Relaxed structures: CaHfPd6

In CaHfPd6, one Ca atom in 4 was replaced by Na or Ba. All runs used one cell of 32 atoms, in which the atoms and the lattice relaxed.

CaHfPd6 (P4/mmm), relaxed in r2SCAN:
{"group": "P4/mmm", "cell": {"a": 4.044, "c": 8.046}, "sites": [["Ca", "1a", 0, 0, 0], ["Hf", "1b", 0, 0, 0.5], ["Pd", "1c", 0.5, 0.5, 0], ["Pd", "1d", 0.5, 0.5, 0.5], ["Pd", "4i", 0, 0.5, 0.2639]]}

CaHfPd6 (P4/mmm), relaxed in PBEsol:
{"group": "P4/mmm", "cell": {"a": 4.01, "c": 7.981}, "sites": [["Ca", "1a", 0, 0, 0], ["Hf", "1b", 0, 0, 0.5], ["Pd", "1c", 0.5, 0.5, 0], ["Pd", "1d", 0.5, 0.5, 0.5], ["Pd", "4i", 0, 0.5, 0.2624]]}

CaHfPd6 (P4/mmm), relaxed in HSE06:
{"group": "P4/mmm", "cell": {"a": 4.051, "c": 8.084}, "sites": [["Ca", "1a", 0, 0, 0], ["Hf", "1b", 0, 0, 0.5], ["Pd", "1c", 0.5, 0.5, 0], ["Pd", "1d", 0.5, 0.5, 0.5], ["Pd", "4i", 0, 0.5, 0.2654]]}

CaHfPd6 (P4/mmm), relaxed in HISS:
{"group": "P4/mmm", "cell": {"a": 4.048, "c": 8.082}, "sites": [["Ca", "1a", 0, 0, 0], ["Hf", "1b", 0, 0, 0.5], ["Pd", "1c", 0.5, 0.5, 0], ["Pd", "1d", 0.5, 0.5, 0.5], ["Pd", "4i", 0, 0.5, 0.2657]]}

Na substituting for Ca in CaHfPd6 (P4/mmm), 1 in 4, relaxed in r2SCAN:
{"group": "I4/mmm", "cell": {"a": 8.071, "c": 16.032}, "sites": [["Ca", "2b", 0, 0, 0.5], ["Ca", "4c", 0, 0.5, 0], ["Hf", "4d", 0, 0.5, 0.25], ["Hf", "4e", 0, 0, 0.2496], ["Na", "2a", 0, 0, 0], ["Pd", "8f", 0.25, 0.25, 0.25], ["Pd", "8h", 0.2472, 0.2472, 0], ["Pd", "16n", 0, 0.2485, 0.1312], ["Pd", "16n", 0, 0.2498, 0.3684]]}

Na substituting for Ca in CaHfPd6 (P4/mmm), 1 in 4, relaxed in PBEsol:
{"group": "I4/mmm", "cell": {"a": 8.008, "c": 15.886}, "sites": [["Ca", "2b", 0, 0, 0.5], ["Ca", "4c", 0, 0.5, 0], ["Hf", "4d", 0, 0.5, 0.25], ["Hf", "4e", 0, 0, 0.2498], ["Na", "2a", 0, 0, 0], ["Pd", "8f", 0.25, 0.25, 0.25], ["Pd", "8h", 0.2476, 0.2476, 0], ["Pd", "16n", 0, 0.2486, 0.1305], ["Pd", "16n", 0, 0.2499, 0.3692]]}

Na substituting for Ca in CaHfPd6 (P4/mmm), 1 in 4, relaxed in HSE06:
{"group": "I4/mmm", "cell": {"a": 8.079, "c": 16.153}, "sites": [["Ca", "2b", 0, 0, 0.5], ["Ca", "4c", 0, 0.5, 0], ["Hf", "4d", 0, 0.5, 0.25], ["Hf", "4e", 0, 0, 0.2493], ["Na", "2a", 0, 0, 0], ["Pd", "8f", 0.25, 0.25, 0.25], ["Pd", "8h", 0.2476, 0.2476, 0], ["Pd", "16n", 0, 0.2488, 0.1322], ["Pd", "16n", 0, 0.2496, 0.3675]]}

Na substituting for Ca in CaHfPd6 (P4/mmm), 1 in 4, relaxed in HISS:
{"group": "I4/mmm", "cell": {"a": 8.073, "c": 16.154}, "sites": [["Ca", "2b", 0, 0, 0.5], ["Ca", "4c", 0, 0.5, 0], ["Hf", "4d", 0, 0.5, 0.25], ["Hf", "4e", 0, 0, 0.2493], ["Na", "2a", 0, 0, 0], ["Pd", "8f", 0.25, 0.25, 0.25], ["Pd", "8h", 0.248, 0.248, 0], ["Pd", "16n", 0, 0.249, 0.1325], ["Pd", "16n", 0, 0.2496, 0.3673]]}

Ba substituting for Ca in CaHfPd6 (P4/mmm), 1 in 4, relaxed in r2SCAN:
{"group": "I4/mmm", "cell": {"a": 8.124, "c": 16.284}, "sites": [["Ba", "2a", 0, 0, 0], ["Ca", "2b", 0, 0, 0.5], ["Ca", "4c", 0, 0.5, 0], ["Hf", "4d", 0, 0.5, 0.25], ["Hf", "4e", 0, 0, 0.2527], ["Pd", "8f", 0.25, 0.25, 0.25], ["Pd", "8h", 0.2428, 0.2428, 0.5], ["Pd", "16n", 0, 0.2497, 0.3677], ["Pd", "16n", 0, 0.2547, 0.1355]]}

Ba substituting for Ca in CaHfPd6 (P4/mmm), 1 in 4, relaxed in PBEsol:
{"group": "I4/mmm", "cell": {"a": 8.054, "c": 16.117}, "sites": [["Ba", "2a", 0, 0, 0], ["Ca", "2b", 0, 0, 0.5], ["Ca", "4c", 0, 0.5, 0], ["Hf", "4d", 0, 0.5, 0.25], ["Hf", "4e", 0, 0, 0.2521], ["Pd", "8f", 0.25, 0.25, 0.25], ["Pd", "8h", 0.2439, 0.2439, 0.5], ["Pd", "16n", 0, 0.2496, 0.3684], ["Pd", "16n", 0, 0.254, 0.1342]]}

Ba substituting for Ca in CaHfPd6 (P4/mmm), 1 in 4, relaxed in HSE06:
{"group": "I4/mmm", "cell": {"a": 8.134, "c": 16.323}, "sites": [["Ba", "2a", 0, 0, 0], ["Ca", "2b", 0, 0, 0.5], ["Ca", "4c", 0, 0.5, 0], ["Hf", "4d", 0, 0.5, 0.25], ["Hf", "4e", 0, 0, 0.2531], ["Pd", "8f", 0.25, 0.25, 0.25], ["Pd", "8h", 0.2437, 0.2437, 0.5], ["Pd", "16n", 0, 0.2498, 0.3672], ["Pd", "16n", 0, 0.2541, 0.1357]]}

Ba substituting for Ca in CaHfPd6 (P4/mmm), 1 in 4, relaxed in HISS:
{"group": "I4/mmm", "cell": {"a": 8.128, "c": 16.324}, "sites": [["Ba", "2a", 0, 0, 0], ["Ca", "2b", 0, 0, 0.5], ["Ca", "4c", 0, 0.5, 0], ["Hf", "4d", 0, 0.5, 0.25], ["Hf", "4e", 0, 0, 0.2534], ["Pd", "8f", 0.25, 0.25, 0.25], ["Pd", "8h", 0.2436, 0.2436, 0.5], ["Pd", "16n", 0, 0.2498, 0.367], ["Pd", "16n", 0, 0.2541, 0.1358]]}
